Relaxed crystal structures

AlSi2Bi (I4/mmm), relaxed in r2SCAN+rVV10:
{"group": "I4/mmm", "cell": {"a": 3.475, "c": 29.935}, "sites": [["Al", "4e", 0, 0, 0.1021], ["Si", "2a", 0, 0, 0], ["Si", "2b", 0, 0, 0.5], ["Si", "4e", 0, 0, 0.422], ["Bi", "4e", 0, 0, 0.1943]]}

AlSi2Bi (R3m), relaxed in r2SCAN+rVV10:
{"group": "R3m", "cell": {"a": 4.191, "c": 20.525}, "sites": [["Al", "3a", 0, 0, 0], ["Bi", "3a", 0, 0, 0.1402], ["Si", "3a", 0, 0, 0.5332], ["Si", "3a", 0, 0, 0.6465]]}

AlSi2Bi (P2221), relaxed in r2SCAN+rVV10:
{"group": "P222_1", "cell": {"a": 5.958, "b": 5.887, "c": 5.851}, "sites": [["Al", "2a", 0.6974, 0, 0], ["Bi", "2c", 0, 0.236, 0.25], ["Si", "2b", 0.2765, 0.5, 0], ["Si", "2d", 0.5, 0.7316, 0.25]]}

AlSi2Bi (Pmm2), relaxed in r2SCAN+rVV10:
{"group": "Pmm2", "cell": {"a": 3.885, "b": 3.906, "c": 115.547}, "sites": [["Si", "1a", 0, 0, 0], ["Si", "1c", 0.5, 0, 0.0115], ["Si", "1d", 0.5, 0.5, 0.0232], ["Si", "1b", 0, 0.5, 0.0349], ["Si", "1a", 0, 0, 0.0465], ["Si", "1c", 0.5, 0, 0.0581], ["Si", "1d", 0.5, 0.5, 0.0697], ["Si", "1b", 0, 0.5, 0.0814], ["Si", "1a", 0, 0, 0.093], ["Si", "1c", 0.5, 0, 0.1047], ["Si", "1d", 0.5, 0.5, 0.1163], ["Si", "1b", 0, 0.5, 0.128], ["Si", "1a", 0, 0, 0.1396], ["Si", "1c", 0.5, 0, 0.1513], ["Si", "1d", 0.5, 0.5, 0.1629], ["Si", "1b", 0, 0.5, 0.1745], ["Si", "1a", 0, 0, 0.1862], ["Si", "1c", 0.5, 0, 0.1978], ["Si", "1d", 0.5, 0.5, 0.2094], ["Si", "1b", 0, 0.5, 0.2211], ["Si", "1a", 0, 0, 0.2327], ["Si", "1c", 0.5, 0, 0.2444], ["Si", "1d", 0.5, 0.5, 0.256], ["Si", "1b", 0, 0.5, 0.2677], ["Si", "1a", 0, 0, 0.2793], ["Si", "1c", 0.5, 0, 0.291], ["Si", "1d", 0.5, 0.5, 0.3026], ["Si", "1b", 0, 0.5, 0.3142], ["Si", "1a", 0, 0, 0.3258], ["Si", "1c", 0.5, 0, 0.3375], ["Si", "1d", 0.5, 0.5, 0.3491], ["Si", "1b", 0, 0.5, 0.3608], ["Si", "1a", 0, 0, 0.3724], ["Si", "1c", 0.5, 0, 0.3841], ["Si", "1d", 0.5, 0.5, 0.3957], ["Si", "1b", 0, 0.5, 0.4074], ["Si", "1a", 0, 0, 0.419], ["Si", "1c", 0.5, 0, 0.4306], ["Si", "1d", 0.5, 0.5, 0.4422], ["Si", "1b", 0, 0.5, 0.4546], ["Al", "1a", 0, 0, 0.4689], ["Al", "1d", 0.5, 0.5, 0.4706], ["Al", "1b", 0, 0.5, 0.4878], ["Al", "1c", 0.5, 0, 0.4872], ["Al", "1a", 0, 0, 0.5051], ["Al", "1d", 0.5, 0.5, 0.5052], ["Al", "1b", 0, 0.5, 0.5228], ["Al", "1c", 0.5, 0, 0.5226], ["Al", "1a", 0, 0, 0.5403], ["Al", "1d", 0.5, 0.5, 0.5403], ["Al", "1b", 0, 0.5, 0.5579], ["Al", "1c", 0.5, 0, 0.5579], ["Al", "1a", 0, 0, 0.5756], ["Al", "1d", 0.5, 0.5, 0.5755], ["Al", "1b", 0, 0.5, 0.5932], ["Al", "1c", 0.5, 0, 0.5931], ["Al", "1a", 0, 0, 0.6109], ["Al", "1d", 0.5, 0.5, 0.6106], ["Al", "1b", 0, 0.5, 0.6282], ["Al", "1c", 0.5, 0, 0.6283], ["Bi", "1d", 0.5, 0.5, 0.6474], ["Bi", "1a", 0, 0, 0.6674], ["Bi", "1d", 0.5, 0.5, 0.6826], ["Bi", "1a", 0, 0, 0.7015], ["Bi", "1d", 0.5, 0.5, 0.718], ["Bi", "1a", 0, 0, 0.7358], ["Bi", "1d", 0.5, 0.5, 0.7528], ["Bi", "1a", 0, 0, 0.7704], ["Bi", "1d", 0.5, 0.5, 0.7875], ["Bi", "1a", 0, 0, 0.805], ["Bi", "1d", 0.5, 0.5, 0.8221], ["Bi", "1a", 0, 0, 0.8398], ["Bi", "1d", 0.5, 0.5, 0.8566], ["Bi", "1a", 0, 0, 0.8744], ["Bi", "1d", 0.5, 0.5, 0.8913], ["Bi", "1a", 0, 0, 0.9091], ["Bi", "1d", 0.5, 0.5, 0.9254], ["Bi", "1a", 0, 0, 0.9448], ["Bi", "1d", 0.5, 0.5, 0.959], ["Bi", "1b", 0, 0.5, 0.9845]]}

AlSi2Bi (Pm), relaxed in r2SCAN+rVV10:
{"group": "Pm", "cell": {"a": 5.479, "b": 3.934, "c": 85.472, "beta": 92.49}, "sites": [["Si", "1a", -0.2411, 0, 0], ["Si", "1b", 0, 0.5, 0], ["Si", "1b", 0.2734, 0.5, 0.0218], ["Si", "1a", 0.5149, 0, 0.0218], ["Si", "1a", -0.2135, 0, 0.044], ["Si", "1b", 0.0319, 0.5, 0.044], ["Si", "1b", 0.3011, 0.5, 0.0664], ["Si", "1a", 0.5475, 0, 0.0664], ["Si", "1a", -0.1838, 0, 0.0887], ["Si", "1b", 0.0627, 0.5, 0.0887], ["Si", "1b", 0.3313, 0.5, 0.1111], ["Si", "1a", 0.5778, 0, 0.1111], ["Si", "1a", -0.1536, 0, 0.1335], ["Si", "1b", 0.0929, 0.5, 0.1335], ["Si", "1b", 0.3616, 0.5, 0.1558], ["Si", "1a", 0.608, 0, 0.1558], ["Si", "1a", -0.1233, 0, 0.1782], ["Si", "1b", 0.1232, 0.5, 0.1782], ["Si", "1b", 0.3918, 0.5, 0.2006], ["Si", "1a", 0.6383, 0, 0.2005], ["Si", "1a", -0.0931, 0, 0.2229], ["Si", "1b", 0.1534, 0.5, 0.2229], ["Si", "1b", 0.4221, 0.5, 0.2453], ["Si", "1a", 0.6685, 0, 0.2453], ["Si", "1a", -0.0628, 0, 0.2676], ["Si", "1b", 0.1837, 0.5, 0.2677], ["Si", "1b", 0.4523, 0.5, 0.29], ["Si", "1a", 0.6988, 0, 0.29], ["Si", "1a", -0.0325, 0, 0.3123], ["Si", "1b", 0.2139, 0.5, 0.3124], ["Si", "1b", 0.4826, 0.5, 0.3348], ["Si", "1a", 0.729, 0, 0.3347], ["Si", "1a", -0.0021, 0, 0.357], ["Si", "1b", 0.2443, 0.5, 0.3572], ["Si", "1b", 0.5132, 0.5, 0.3797], ["Si", "1a", 0.7585, 0, 0.3793], ["Si", "1a", 0.0325, 0, 0.4012], ["Si", "1b", 0.2749, 0.5, 0.4022], ["Si", "1b", 0.5311, 0.5, 0.4251], ["Si", "1a", 0.79, 0, 0.4232], ["Al", "1a", 0.9863, 0, 0.4498], ["Al", "1a", 0.4728, 0, 0.4476], ["Al", "1b", 0.2341, 0.5, 0.4657], ["Al", "1b", 0.731, 0.5, 0.4658], ["Al", "1a", 0.9959, 0, 0.483], ["Al", "1a", 0.4953, 0, 0.483], ["Al", "1b", 0.2581, 0.5, 0.4996], ["Al", "1b", 0.7585, 0.5, 0.4995], ["Al", "1a", 1.0256, 0, 0.5164], ["Al", "1a", 0.5264, 0, 0.5165], ["Al", "1b", 0.2918, 0.5, 0.5332], ["Al", "1b", 0.7918, 0.5, 0.5333], ["Al", "1a", 1.0587, 0, 0.5502], ["Al", "1a", 0.5585, 0, 0.5502], ["Al", "1b", 0.3217, 0.5, 0.5668], ["Al", "1b", 0.8211, 0.5, 0.5669], ["Al", "1a", 1.0821, 0, 0.5841], ["Al", "1a", 0.5849, 0, 0.5843], ["Al", "1b", 0.34, 0.5, 0.6], ["Al", "1b", 0.8419, 0.5, 0.6014], ["Bi", "1a", 0.9272, 0, 0.6284], ["Bi", "1b", 0.4855, 0.5, 0.6324], ["Bi", "1b", 0.3686, 0.5, 0.67], ["Bi", "1a", 0.9573, 0, 0.6678], ["Bi", "1b", 0.4806, 0.5, 0.707], ["Bi", "1a", 0.8932, 0, 0.7053], ["Bi", "1b", 0.4129, 0.5, 0.7445], ["Bi", "1a", 1.0018, 0, 0.7432], ["Bi", "1b", 0.5293, 0.5, 0.7819], ["Bi", "1a", 0.9399, 0, 0.7809], ["Bi", "1b", 0.4657, 0.5, 0.8194], ["Bi", "1a", 0.052, 0, 0.8187], ["Bi", "1b", 0.5833, 0.5, 0.8566], ["Bi", "1a", -0.01, 0, 0.8559], ["Bi", "1b", 0.523, 0.5, 0.8952], ["Bi", "1a", 1.1054, 0, 0.8946], ["Bi", "1b", 0.638, 0.5, 0.9312], ["Bi", "1a", 1.0434, 0, 0.9305], ["Bi", "1b", 0.1512, 0.5, 0.9703], ["Bi", "1a", 0.5668, 0, 0.9703]]}

AlSi2Bi (P1), relaxed in r2SCAN+rVV10:
{"group": "P1", "cell": {"a": 7.589, "b": 7.601, "c": 37.459, "alpha": 92.74, "beta": 85.91, "gamma": 119.84}, "sites": [["Si", "1a", 0, 0, 0], ["Si", "1a", 0.5037, -0.0113, 0.0036], ["Si", "1a", 0.0102, 0.495, 0.0035], ["Si", "1a", 0.5151, 0.4842, 0.0005], ["Si", "1a", 0.1743, 0.33, 0.0229], ["Si", "1a", 0.6702, 0.3234, 0.025], ["Si", "1a", 0.1609, 0.8332, 0.0224], ["Si", "1a", 0.6643, 0.8198, 0.0228], ["Si", "1a", 0.1517, 0.334, 0.0861], ["Si", "1a", 0.6488, 0.33, 0.0876], ["Si", "1a", 0.1442, 0.8353, 0.0858], ["Si", "1a", 0.6456, 0.8277, 0.0859], ["Si", "1a", 0.308, 0.1675, 0.1084], ["Si", "1a", 0.8103, 0.1632, 0.1073], ["Si", "1a", 0.3057, 0.6693, 0.1071], ["Si", "1a", 0.8062, 0.6659, 0.1082], ["Si", "1a", 0.2877, 0.1718, 0.1714], ["Si", "1a", 0.7891, 0.1696, 0.1703], ["Si", "1a", 0.2876, 0.6732, 0.1703], ["Si", "1a", 0.7871, 0.6716, 0.171], ["Si", "1a", -0.0524, 0.0056, 0.1927], ["Si", "1a", 0.4496, 0.007, 0.1922], ["Si", "1a", -0.0524, 0.5049, 0.1914], ["Si", "1a", 0.4468, 0.5077, 0.1923], ["Si", "1a", -0.0726, 0.0105, 0.2557], ["Si", "1a", 0.4301, 0.0125, 0.2553], ["Si", "1a", -0.0717, 0.5105, 0.2542], ["Si", "1a", 0.4271, 0.5124, 0.2554], ["Si", "1a", 0.0862, 0.3461, 0.2765], ["Si", "1a", 0.5902, 0.3487, 0.2763], ["Si", "1a", 0.0887, 0.8438, 0.2759], ["Si", "1a", 0.5878, 0.8463, 0.2774], ["Si", "1a", 0.0639, 0.3483, 0.3395], ["Si", "1a", 0.5696, 0.3548, 0.3394], ["Si", "1a", 0.0704, 0.8469, 0.3387], ["Si", "1a", 0.5671, 0.8506, 0.3407], ["Si", "1a", 0.2269, 0.1824, 0.3597], ["Si", "1a", 0.723, 0.1869, 0.3638], ["Si", "1a", 0.2254, 0.6805, 0.3639], ["Si", "1a", 0.7335, 0.6905, 0.3636], ["Al", "1a", 0.3501, 0.6206, 0.4269], ["Al", "1a", 0.5087, 0.0586, 0.4267], ["Al", "1a", 0.6442, 0.4843, 0.4248], ["Al", "1a", 0.7851, 0.8988, 0.4258], ["Al", "1a", 0.9221, 0.3358, 0.4248], ["Al", "1a", 0.0751, 0.7597, 0.4246], ["Al", "1a", 0.2149, 0.1931, 0.4257], ["Al", "1a", 0.6758, 0.2952, 0.4867], ["Al", "1a", 0.8111, 0.7171, 0.4851], ["Al", "1a", 0.9597, 0.1567, 0.4858], ["Al", "1a", 0.1023, 0.5855, 0.4861], ["Al", "1a", 0.2441, 0.0114, 0.4864], ["Al", "1a", 0.3896, 0.4415, 0.4881], ["Al", "1a", 0.5292, 0.8641, 0.4875], ["Al", "1a", 0.1223, 0.3942, 0.5476], ["Al", "1a", 0.273, 0.8261, 0.5466], ["Al", "1a", 0.4155, 0.2528, 0.5474], ["Al", "1a", 0.5656, 0.6835, 0.5485], ["Al", "1a", 0.701, 0.1106, 0.5475], ["Al", "1a", 0.9799, 0.9625, 0.5452], ["Bi", "1a", 0.1108, 0.1519, 0.6124], ["Bi", "1a", 0.513, 0.1278, 0.6178], ["Bi", "1a", 0.8508, 0.5675, 0.58], ["Bi", "1a", 0.3174, 0.6451, 0.6138], ["Bi", "1a", 0.1338, 0.8349, 0.6893], ["Bi", "1a", 0.4813, 0.506, 0.6877], ["Bi", "1a", 0.8094, 0.1754, 0.6887], ["Bi", "1a", 0.4614, 0.8416, 0.7327], ["Bi", "1a", 0.7916, 0.506, 0.735], ["Bi", "1a", 0.1333, 0.1815, 0.7336], ["Bi", "1a", 0.7771, 0.8458, 0.8037], ["Bi", "1a", 1.1128, 0.5215, 0.8007], ["Bi", "1a", 0.4345, 0.1839, 0.8037], ["Bi", "1a", 1.095, 0.8476, 0.8491], ["Bi", "1a", 0.422, 0.5226, 0.8486], ["Bi", "1a", 0.7671, 0.1925, 0.8455], ["Bi", "1a", -0.0327, 0.0502, 0.929], ["Bi", "1a", 0.5144, -0.0254, 0.9321], ["Bi", "1a", 1.0382, 0.4982, 0.9319], ["Bi", "1a", 0.5893, 0.4258, 0.9295]]}

AlSi2Bi (P1), relaxed in r2SCAN+rVV10:
{"group": "P1", "cell": {"a": 5.482, "b": 3.939, "c": 85.237, "alpha": 89.37, "beta": 92.75, "gamma": 90.13}, "sites": [["Si", "1a", 0.7589, 0, 0], ["Si", "1a", -0.0002, 0.5005, 0], ["Si", "1a", 0.275, 0.4949, 0.0218], ["Si", "1a", 0.5163, -0.0047, 0.0219], ["Si", "1a", 0.7897, -0.0103, 0.0441], ["Si", "1a", 0.035, 0.4901, 0.0441], ["Si", "1a", 0.306, 0.4845, 0.0665], ["Si", "1a", 0.5522, -0.0152, 0.0665], ["Si", "1a", 0.8227, -0.0207, 0.089], ["Si", "1a", 0.069, 0.4796, 0.089], ["Si", "1a", 0.3395, 0.474, 0.1114], ["Si", "1a", 0.5858, -0.0256, 0.1114], ["Si", "1a", 0.8562, -0.0312, 0.1338], ["Si", "1a", 0.1025, 0.4691, 0.1338], ["Si", "1a", 0.373, 0.4636, 0.1562], ["Si", "1a", 0.6193, -0.0361, 0.1562], ["Si", "1a", 0.8897, -0.0417, 0.1787], ["Si", "1a", 0.136, 0.4587, 0.1787], ["Si", "1a", 0.4065, 0.4531, 0.2011], ["Si", "1a", 0.6528, -0.0466, 0.2011], ["Si", "1a", 0.9232, -0.0521, 0.2235], ["Si", "1a", 0.1695, 0.4482, 0.2235], ["Si", "1a", 0.44, 0.4427, 0.2459], ["Si", "1a", 0.6863, -0.057, 0.2459], ["Si", "1a", 0.9567, -0.0626, 0.2684], ["Si", "1a", 0.203, 0.4378, 0.2684], ["Si", "1a", 0.4735, 0.4322, 0.2908], ["Si", "1a", 0.7198, -0.0675, 0.2908], ["Si", "1a", 0.9903, -0.073, 0.3132], ["Si", "1a", 0.2365, 0.4273, 0.3132], ["Si", "1a", 0.507, 0.4218, 0.3356], ["Si", "1a", 0.7532, -0.0779, 0.3356], ["Si", "1a", 1.0238, -0.0835, 0.3581], ["Si", "1a", 0.2699, 0.4169, 0.3581], ["Si", "1a", 0.541, 0.4113, 0.3805], ["Si", "1a", 0.7862, -0.0883, 0.3805], ["Si", "1a", 0.0595, -0.0949, 0.4027], ["Si", "1a", 0.301, 0.4072, 0.4028], ["Si", "1a", 0.5725, 0.3981, 0.425], ["Si", "1a", 0.8211, -0.0964, 0.4249], ["Al", "1a", 0.9755, 0.1166, 0.4511], ["Al", "1a", 0.4622, 0.161, 0.4511], ["Al", "1a", 0.2312, 0.6342, 0.4677], ["Al", "1a", 0.731, 0.6342, 0.4677], ["Al", "1a", 0.9945, 0.1288, 0.4851], ["Al", "1a", 0.4947, 0.13, 0.4851], ["Al", "1a", 0.257, 0.6253, 0.5015], ["Al", "1a", 0.7583, 0.6254, 0.5015], ["Al", "1a", 1.0217, 0.122, 0.5185], ["Al", "1a", 0.5222, 0.1181, 0.5185], ["Al", "1a", 0.2861, 0.6163, 0.5355], ["Al", "1a", 0.7857, 0.6161, 0.5356], ["Al", "1a", 0.0503, 0.11, 0.5525], ["Al", "1a", 0.5504, 0.1117, 0.5527], ["Al", "1a", 0.3117, 0.6066, 0.5692], ["Al", "1a", 0.8135, 0.6068, 0.5692], ["Al", "1a", 0.0745, 0.1026, 0.5865], ["Al", "1a", 0.5748, 0.101, 0.5862], ["Al", "1a", 0.3353, 0.5982, 0.6028], ["Al", "1a", 0.8294, 0.5978, 0.6032], ["Bi", "1a", 1.0822, 0.0892, 0.6261], ["Bi", "1a", 0.5706, 0.5866, 0.634], ["Bi", "1a", 0.3374, 0.5818, 0.6697], ["Bi", "1a", 0.9245, 0.0812, 0.6665], ["Bi", "1a", 0.4597, 0.5715, 0.7062], ["Bi", "1a", 0.8716, 0.0736, 0.7037], ["Bi", "1a", 0.3891, 0.5638, 0.7441], ["Bi", "1a", -0.0213, 1.0629, 0.7423], ["Bi", "1a", 0.5092, 0.5528, 0.7814], ["Bi", "1a", 0.9179, 1.0545, 0.7798], ["Bi", "1a", 0.4483, 0.545, 0.8192], ["Bi", "1a", 0.0358, 0.044, 0.8179], ["Bi", "1a", 0.5715, 0.5344, 0.8564], ["Bi", "1a", 0.9775, 0.0361, 0.8552], ["Bi", "1a", 0.5173, 0.5261, 0.8952], ["Bi", "1a", 0.1003, 0.0251, 0.8941], ["Bi", "1a", 0.6364, 0.5163, 0.9313], ["Bi", "1a", 0.0407, 0.0179, 0.93], ["Bi", "1a", 0.1501, 0.5068, 0.9702], ["Bi", "1a", 0.5628, 0.0077, 0.9702]]}

AlSi2Bi (C2/m), relaxed in r2SCAN+rVV10:
{"group": "C2/m", "cell": {"a": 87.202, "b": 3.871, "c": 6.579, "beta": 93.93}, "sites": [["Al", "4i", 0.1225, 0, 0.0632], ["Al", "4i", 0.2256, 0, 0.4188], ["Al", "4i", 0.2387, 0, 0.0433], ["Al", "4i", 0.2526, 0, 0.6551], ["Al", "4i", 0.2681, 0, 0.252], ["Al", "4i", 0.2829, 0, 0.8867], ["Si", "4i", 0.0135, 0, 0.5122], ["Si", "4i", 0.0226, 0, 0.855], ["Si", "4i", 0.0497, 0, 0.8788], ["Si", "4i", 0.0583, 0, 0.2237], ["Si", "4i", 0.0853, 0, 0.2471], ["Si", "4i", 0.0956, 0, 0.9267], ["Si", "4i", 0.4053, 0, 0.5812], ["Si", "4i", 0.4133, 0, 0.2476], ["Si", "4i", 0.4408, 0, 0.2754], ["Si", "4i", 0.4505, 0, 0.6176], ["Si", "4i", 0.4775, 0, 0.6434], ["Si", "4i", 0.4864, 0, 0.9877], ["Bi", "4i", 0.1629, 0, 0.6105], ["Bi", "4i", 0.1903, 0, 0.9462], ["Bi", "4i", 0.2973, 0, 0.4808], ["Bi", "4i", 0.3299, 0, 0.7847], ["Bi", "4i", 0.3575, 0, 0.1116], ["Bi", "4i", 0.3744, 0, 0.6077]]}

AlSi2Bi (C2/m), no spin, relaxed in r2SCAN+rVV10:
{"group": "C2/m", "cell": {"a": 143.697, "b": 3.876, "c": 6.558, "beta": 92.84}, "sites": [["Si", "4i", 0.0082, 0, 0.5089], ["Si", "4i", 0.0137, 0, 0.8505], ["Si", "4i", 0.0301, 0, 0.8682], ["Si", "4i", 0.0355, 0, 0.2104], ["Si", "4i", 0.0519, 0, 0.2282], ["Si", "4i", 0.0576, 0, 0.5688], ["Si", "4i", 0.074, 0, 0.5858], ["Si", "4i", 0.0791, 0, 0.9292], ["Si", "4i", 0.0955, 0, 0.9455], ["Si", "4i", 0.1019, 0, 0.6227], ["Si", "4i", 0.5082, 0, 0.0089], ["Si", "4i", 0.5137, 0, 0.3509], ["Si", "4i", 0.5301, 0, 0.3689], ["Si", "4i", 0.5357, 0, 0.7103], ["Si", "4i", 0.5521, 0, 0.7281], ["Si", "4i", 0.5574, 0, 0.0712], ["Si", "4i", 0.5738, 0, 0.0901], ["Si", "4i", 0.5797, 0, 0.4303], ["Si", "4i", 0.5964, 0, 0.4514], ["Si", "4i", 0.6011, 0, 0.1147], ["Al", "4i", 0.1182, 0, 0.7519], ["Al", "4i", 0.7125, 0, 0.402], ["Al", "4i", 0.2176, 0, 0.7057], ["Al", "4i", 0.7216, 0, 0.031], ["Al", "4i", 0.2257, 0, 0.3257], ["Al", "4i", 0.7306, 0, 0.6274], ["Al", "4i", 0.2344, 0, 0.9342], ["Al", "4i", 0.7392, 0, 0.2375], ["Al", "4i", 0.2434, 0, 0.5405], ["Al", "4i", 0.7478, 0, 0.8474], ["Bi", "4i", 0.6198, 0, 0.0816], ["Bi", "4i", 0.6305, 0, 0.576], ["Bi", "4i", 0.1418, 0, 0.2648], ["Bi", "4i", 0.648, 0, 0.8789], ["Bi", "4i", 0.1587, 0, 0.5703], ["Bi", "4i", 0.6676, 0, 0.1929], ["Bi", "4i", 0.1788, 0, 0.911], ["Bi", "4i", 0.6846, 0, 0.5022], ["Bi", "4i", 0.1968, 0, 0.2311], ["Bi", "4i", 0.7036, 0, 0.8146]]}
